Relaxed structures: Fm-3m Al(100) on C2/c Y2GeO5(110)

18 cells of Al(100) on 2 of Y2GeO5(110), with [001] along [1-10]; the film is strained by +3.1% and +1.7% in the plane and −2.3% along its normal. The learned potential PET-MAD placed the film on the substrate, for up to three pairs of terminations. DFT then relaxed up to 6 Å on each side of the interface, with the rest of the substrate held and the rest of the film rigid, and the same atoms of each slab alone.

The interface (Al108Ge32O160Y64), relaxed in r2SCAN+rVV10:
364
Lattice="8.1783 0 0 1.8316 18.254 0 0 0 50.4" pbc="T T F"
O 3.405 1.536 7.663
O 8.41 10.663 7.663
O 0.484 0.132 8.148
O 6.02 6.288 8.107
O 5.489 9.259 8.148
O 2.847 15.415 8.107
O 0.919 3.34 8.164
O 5.924 12.467 8.164
Ge 2.55 2.789 8.43
O 1.384 6.9 8.436
Ge 7.555 11.916 8.43
O 6.389 16.027 8.436
Y 7.591 1.823 8.844
Y 7.899 5.472 8.789
Y 4.417 10.95 8.844
Y 4.726 14.599 8.789
O 3.452 4.185 8.956
Ge 5.712 7.754 8.964
Y 9.045 8.953 9.041
O 8.457 13.312 8.956
Ge 2.539 16.881 8.964
Y 5.872 18.079 9.041
O 5.707 1.159 9.678
O 2.534 10.286 9.678
O 6.841 3.774 9.836
O 3.667 12.901 9.836
O 7.256 7.826 9.91
O 4.083 16.953 9.91
Y 2.712 6.117 9.998
Y 7.717 15.245 9.998
O 4.359 7.623 10.1
O 9.364 16.75 10.1
O 2.853 1.833 10.238
O 7.858 10.96 10.238
Y 4.862 3.184 10.415
Y 1.689 12.311 10.415
O 0.706 5.414 10.814
O 5.711 14.541 10.814
O 8.293 1.544 10.924
O 5.12 10.671 10.924
O 1.711 8.033 11.057
O 6.716 17.16 11.057
Ge 1.748 1.526 11.59
O 3.9 4.859 11.626
Y 3.49 9.112 11.606
Ge 6.753 10.653 11.59
O 8.905 13.986 11.626
Y 8.495 18.239 11.606
Y 8.058 7.272 11.941
Y 4.885 16.399 11.941
Y 7.886 3.877 12.013
Y 4.713 13.004 12.013
O 5.938 2.556 12.266
O 2.765 11.683 12.266
O 2.012 0.081 12.494
O 6.52 5.664 12.45
O 7.017 9.208 12.494
O 3.347 14.791 12.45
O 1.588 2.807 12.765
Ge 4.822 5.769 12.784
O 6.593 11.934 12.765
Ge 1.649 14.896 12.784
O 4.235 7.401 12.927
O 9.24 16.528 12.927
O 6.316 0.421 13.834
O 3.143 9.548 13.834
Ge 5.552 1.997 13.882
O 0.65 4.979 13.854
Ge 2.379 11.124 13.882
O 5.655 14.106 13.854
O 8.562 7.772 14.134
O 5.389 16.899 14.134
O 3.856 2.049 14.234
O 8.861 11.176 14.234
O 4.411 5.228 14.44
O 9.416 14.355 14.44
Y 2.316 0.45 14.733
Y 2.487 3.87 14.677
Y 7.321 9.577 14.733
Y 7.492 12.997 14.677
O 6.467 2.985 14.997
Ge 8.593 6.265 15.021
O 3.294 12.112 14.997
Ge 5.42 15.392 15.021
Y 3.679 7.653 15.094
Y 8.684 16.78 15.094
O 5.487 8.775 15.642
O 2.314 17.902 15.642
O 1.99 6.167 15.827
O 6.995 15.294 15.827
O 1.494 2.302 15.852
O 6.499 11.429 15.852
O 7.236 6.132 16.091
O 4.062 15.258 16.091
Y 5.56 4.607 16.302
Y 2.387 13.734 16.302
Y 7.655 1.601 16.373
Y 4.481 10.728 16.373
O 5.979 0.076 16.584
O 2.805 9.203 16.584
O 3.046 0.04 16.848
O 3.542 3.906 16.823
O 8.051 9.167 16.848
O 8.547 13.033 16.823
O 4.554 6.559 17.032
O 9.559 15.687 17.032
Y 6.362 7.681 17.581
Y 3.189 16.808 17.581
O 6.747 3.223 17.678
Ge 1.448 9.07 17.653
O 3.574 12.35 17.678
Ge 6.453 18.197 17.653
Y 2.72 5.758 17.942
Y 7.725 14.885 17.942
Y 2.549 2.337 17.998
Y 7.554 11.464 17.998
O 0.626 0.98 18.235
O 5.631 10.107 18.235
O 1.181 4.159 18.441
O 6.186 13.286 18.441
O 1.479 7.563 18.54
O 6.484 16.69 18.54
O 4.386 1.228 18.82
Ge 7.662 4.211 18.793
O 6.898 5.787 18.84
O 1.213 10.355 18.82
Ge 4.489 13.338 18.793
O 3.725 14.914 18.84
O 3.48 3.427 19.844
O 5.973 7.996 19.824
O 8.485 12.554 19.844
O 2.8 17.123 19.824
Ge 0.204 0.445 19.871
Ge 5.209 9.572 19.871
O 3.214 6.22 20.124
O 8.219 15.347 20.124
O 6.686 0.497 20.223
O 3.513 9.624 20.223
O 7.241 3.676 20.429
O 4.067 12.803 20.429
Y 5.317 2.318 20.666
Y 1.973 8.025 20.722
Y 2.144 11.445 20.666
Y 6.978 17.152 20.722
O 1.119 1.433 20.986
Ge 3.245 4.713 21.01
O 6.124 10.56 20.986
Ge 8.25 13.84 21.01
Y 6.509 6.101 21.083
Y 3.336 15.229 21.083
O 8.317 7.223 21.632
O 5.144 16.35 21.632
O 4.324 0.75 21.841
O 4.821 4.615 21.816
O 1.151 9.877 21.841
O 1.647 13.742 21.816
O 1.888 4.58 22.08
O 6.893 13.707 22.08
Y 8.39 3.055 22.291
Y 5.217 12.182 22.291
Y 2.307 0.049 22.362
Y 7.311 9.176 22.362
O 5.636 7.651 22.573
O 2.462 16.778 22.573
O 6.372 2.354 22.812
O 2.703 7.616 22.837
O 3.199 11.481 22.812
O 7.708 16.742 22.837
O 7.384 5.008 23.021
O 4.211 14.134 23.021
Y 1.014 6.129 23.57
Ge 4.278 7.518 23.643
Y 6.019 15.257 23.57
Ge 9.283 16.645 23.643
O 1.399 1.671 23.667
O 6.404 10.798 23.667
Y 5.55 4.206 23.931
Y 2.377 13.333 23.931
Y 5.379 0.785 23.987
Y 2.206 9.912 23.987
O 8.461 8.555 24.224
O 5.287 17.682 24.224
O 4.011 2.607 24.43
O 9.015 11.734 24.43
O 4.309 6.011 24.529
O 9.314 15.138 24.529
Ge 2.314 2.659 24.782
O 1.55 4.235 24.829
O 4.043 8.804 24.809
Ge 7.319 11.786 24.782
O 6.555 13.362 24.829
O 9.048 17.931 24.809
O 8.706 6.391 25.791
O 3.153 11.05 25.833
O 5.514 15.521 25.765
O 6.297 1.89 25.869
Ge 8.052 8.004 25.868
Ge 4.891 17.145 25.888
O 6.028 4.676 26.104
O 2.792 13.826 26.126
O 6.353 8.107 26.204
O 3.189 17.277 26.234
O 1.901 2.138 26.421
O 6.948 11.253 26.415
Y 5.005 9.938 26.622
Y 1.6 15.712 26.639
Y 8.154 0.818 26.687
Y 4.792 6.515 26.667
Ge 6.057 3.194 27.014
O 8.987 8.903 27.034
Ge 2.937 12.331 27.008
Y 6.229 13.707 27.041
Y 1.171 4.564 27.073
O 5.801 18.036 27.09
O 2.961 5.724 27.622
O 7.988 14.901 27.609
O 7.619 3.094 27.849
O 3.982 8.34 27.798
O 4.535 12.259 27.771
O 8.956 17.526 27.922
O 4.712 3.108 28.102
O 1.616 12.179 28.129
Y 3.082 1.535 28.306
Y 8.139 10.603 28.288
Y 1.998 7.648 28.566
O 5.429 15.172 28.574
O 8.552 5.999 28.704
O 5.612 6.092 28.727
O 6.076 9.989 28.722
O 2.439 15.272 28.672
Y 6.985 16.849 28.695
O 1.04 0.865 28.816
O 2.017 3.486 28.982
O 7.129 12.584 28.993
Y 8.863 13.832 29.366
Y 3.807 4.684 29.489
Ge 3.976 15.046 29.472
Ge 7.103 5.956 29.642
O 1.207 9.392 29.661
O 4.291 0.385 29.772
Y 5.038 8.399 29.776
Y 8.366 2.685 29.932
Y 5.255 11.781 29.898
Y 1.924 17.462 29.903
O 3.75 10.162 30.221
O 3.409 6.869 30.324
O 3.784 13.518 30.325
O 8.346 15.852 30.342
O 3.929 16.441 30.546
O 6.983 7.457 30.575
O 6.875 4.517 30.658
O 7.302 0.968 30.817
Ge 2.089 10.203 31.045
O 3.906 2.99 31.089
Ge 4.232 1.095 31.462
O 1.383 13.722 31.662
Al 3.695 6.505 32.123
Al 3.26 13.597 32.114
Al 8.46 15.28 32.078
Al 7.533 7.719 32.284
Al 4.227 16.098 32.325
Al 8.984 12.109 32.445
Al 6.638 0.97 32.468
Al 3.263 3.837 32.528
Al 6.385 4.896 32.479
Al 6.873 10.359 32.517
Al 1.174 5.771 32.687
Al 6.343 13.274 32.906
Al 2.199 0.801 33.002
Al 2.075 8.591 32.983
Al 4.302 11.216 33.014
Al 0.525 3.068 33.073
Al 6.544 17.022 33.076
Al 1.941 17.124 33.214
Al 6.329 2.933 34.529
Al 6.218 6.991 34.608
Al 4.217 8.999 34.721
Al 8.206 9.055 34.706
Al 2.096 11.076 34.726
Al 4.352 4.94 34.755
Al 4.218 13.168 34.848
Al 2.15 15.026 34.822
Al 4.389 0.901 34.86
Al 0.203 0.979 34.897
Al 2.391 2.897 34.929
Al 2.232 6.856 34.944
Al 8.293 13.124 34.894
Al 6.246 15.092 34.947
Al 4.188 17.101 34.936
Al 8.375 4.94 34.973
Al 6.247 11.106 34.958
Al 8.233 17.133 35.071
Al 6.39 0.925 36.848
Al 4.385 2.956 36.798
Al 6.321 4.986 36.772
Al 4.29 6.984 36.789
Al 8.327 7.055 36.796
Al 2.193 9.021 36.764
Al 6.256 9.007 36.786
Al 4.183 11.028 36.793
Al 8.319 11.028 36.813
Al 2.17 13.021 36.821
Al 4.162 15.088 36.85
Al 2.294 0.907 36.859
Al 8.389 2.941 36.857
Al 2.266 4.918 36.881
Al 6.23 13.069 36.902
Al 8.284 15.073 36.866
Al 2.129 17.105 36.878
Al 6.174 17.155 36.908
Al 0.25 0.905 38.848
Al 4.339 0.905 38.848
Al 2.271 2.933 38.848
Al 6.36 2.933 38.848
Al 4.292 4.962 38.848
Al 8.381 4.962 38.848
Al 2.223 6.99 38.848
Al 6.312 6.99 38.848
Al 4.244 9.018 38.848
Al 8.333 9.018 38.848
Al 2.176 11.046 38.848
Al 6.265 11.046 38.848
Al 4.197 13.075 38.848
Al 8.286 13.075 38.848
Al 2.129 15.103 38.848
Al 6.218 15.103 38.848
Al 4.15 17.131 38.848
Al 8.239 17.131 38.848
Al 2.296 0.904 40.821
Al 6.385 0.904 40.821
Al 4.316 2.933 40.821
Al 8.406 2.933 40.821
Al 2.248 4.961 40.821
Al 6.337 4.961 40.821
Al 4.269 6.989 40.821
Al 8.358 6.989 40.821
Al 2.201 9.017 40.821
Al 6.29 9.017 40.821
Al 4.222 11.046 40.821
Al 8.311 11.046 40.821
Al 2.154 13.074 40.821
Al 6.243 13.074 40.821
Al 4.174 15.102 40.821
Al 8.264 15.102 40.821
Al 2.106 17.13 40.821
Al 6.195 17.13 40.821
Al 0.252 0.903 42.813
Al 4.341 0.903 42.813
Al 2.272 2.931 42.813
Al 6.362 2.931 42.813
Al 4.293 4.96 42.813
Al 8.383 4.96 42.813
Al 2.225 6.988 42.813
Al 6.314 6.988 42.813
Al 4.246 9.016 42.813
Al 8.335 9.016 42.813
Al 2.178 11.044 42.813
Al 6.267 11.044 42.813
Al 4.199 13.073 42.813
Al 8.288 13.073 42.813
Al 2.131 15.101 42.813
Al 6.22 15.101 42.813
Al 4.151 17.129 42.813
Al 8.241 17.129 42.813

The strained slab of Fm-3m Al(100) alone (Al108), relaxed in r2SCAN+rVV10:
108
Lattice="8.1783 0 0 1.8316 18.254 0 0 0 23.04" pbc="T T F"
Al 2.323 0.889 6.542
Al 6.412 0.889 6.542
Al 4.344 2.917 6.542
Al 8.433 2.917 6.542
Al 2.275 4.945 6.542
Al 6.365 4.945 6.542
Al 4.297 6.974 6.542
Al 8.385 6.974 6.542
Al 2.228 9.002 6.542
Al 6.317 9.002 6.542
Al 4.249 11.03 6.542
Al 8.338 11.03 6.542
Al 2.181 13.058 6.542
Al 6.27 13.058 6.542
Al 4.202 15.086 6.542
Al 8.291 15.086 6.542
Al 2.134 17.114 6.542
Al 6.223 17.115 6.542
Al 0.278 0.889 8.511
Al 4.367 0.889 8.511
Al 2.299 2.917 8.511
Al 6.388 2.917 8.511
Al 4.32 4.946 8.511
Al 8.409 4.946 8.511
Al 2.252 6.974 8.511
Al 6.341 6.974 8.511
Al 4.273 9.002 8.511
Al 8.362 9.002 8.511
Al 2.204 11.03 8.511
Al 6.293 11.03 8.511
Al 4.225 13.059 8.511
Al 8.314 13.059 8.511
Al 2.157 15.087 8.511
Al 6.246 15.087 8.511
Al 4.178 17.115 8.511
Al 8.267 17.115 8.511
Al 2.322 0.89 10.498
Al 6.411 0.89 10.498
Al 4.343 2.918 10.498
Al 8.432 2.918 10.498
Al 2.275 4.946 10.498
Al 6.364 4.946 10.498
Al 4.296 6.974 10.498
Al 8.385 6.974 10.498
Al 2.227 9.003 10.498
Al 6.316 9.003 10.498
Al 4.248 11.031 10.498
Al 8.337 11.031 10.498
Al 2.18 13.059 10.498
Al 6.269 13.059 10.498
Al 4.201 15.087 10.498
Al 8.29 15.087 10.498
Al 2.133 17.116 10.498
Al 6.222 17.116 10.498
Al 0.277 0.89 12.51
Al 4.366 0.89 12.51
Al 2.298 2.918 12.51
Al 6.387 2.918 12.51
Al 4.319 4.947 12.51
Al 8.408 4.947 12.51
Al 2.25 6.975 12.51
Al 6.339 6.975 12.51
Al 4.271 9.003 12.51
Al 8.36 9.003 12.51
Al 2.203 11.031 12.51
Al 6.292 11.031 12.51
Al 4.224 13.059 12.51
Al 8.313 13.059 12.51
Al 2.156 15.088 12.51
Al 6.245 15.088 12.51
Al 4.177 17.116 12.51
Al 8.266 17.116 12.51
Al 2.322 0.889 14.483
Al 6.412 0.889 14.483
Al 4.343 2.917 14.483
Al 8.432 2.917 14.483
Al 2.275 4.946 14.483
Al 6.364 4.946 14.483
Al 4.296 6.974 14.483
Al 8.385 6.974 14.483
Al 2.228 9.002 14.483
Al 6.317 9.002 14.483
Al 4.249 11.03 14.483
Al 8.338 11.03 14.483
Al 2.18 13.059 14.483
Al 6.27 13.059 14.483
Al 4.201 15.087 14.483
Al 8.29 15.087 14.483
Al 2.133 17.115 14.483
Al 6.222 17.115 14.483
Al 0.278 0.888 16.475
Al 4.368 0.888 16.475
Al 2.299 2.916 16.475
Al 6.388 2.916 16.475
Al 4.32 4.945 16.475
Al 8.409 4.945 16.475
Al 2.252 6.973 16.475
Al 6.341 6.973 16.475
Al 4.273 9.001 16.475
Al 8.362 9.001 16.475
Al 2.205 11.029 16.475
Al 6.294 11.029 16.475
Al 4.226 13.057 16.475
Al 8.315 13.057 16.475
Al 2.157 15.086 16.475
Al 6.246 15.086 16.475
Al 4.178 17.114 16.475
Al 8.267 17.114 16.475
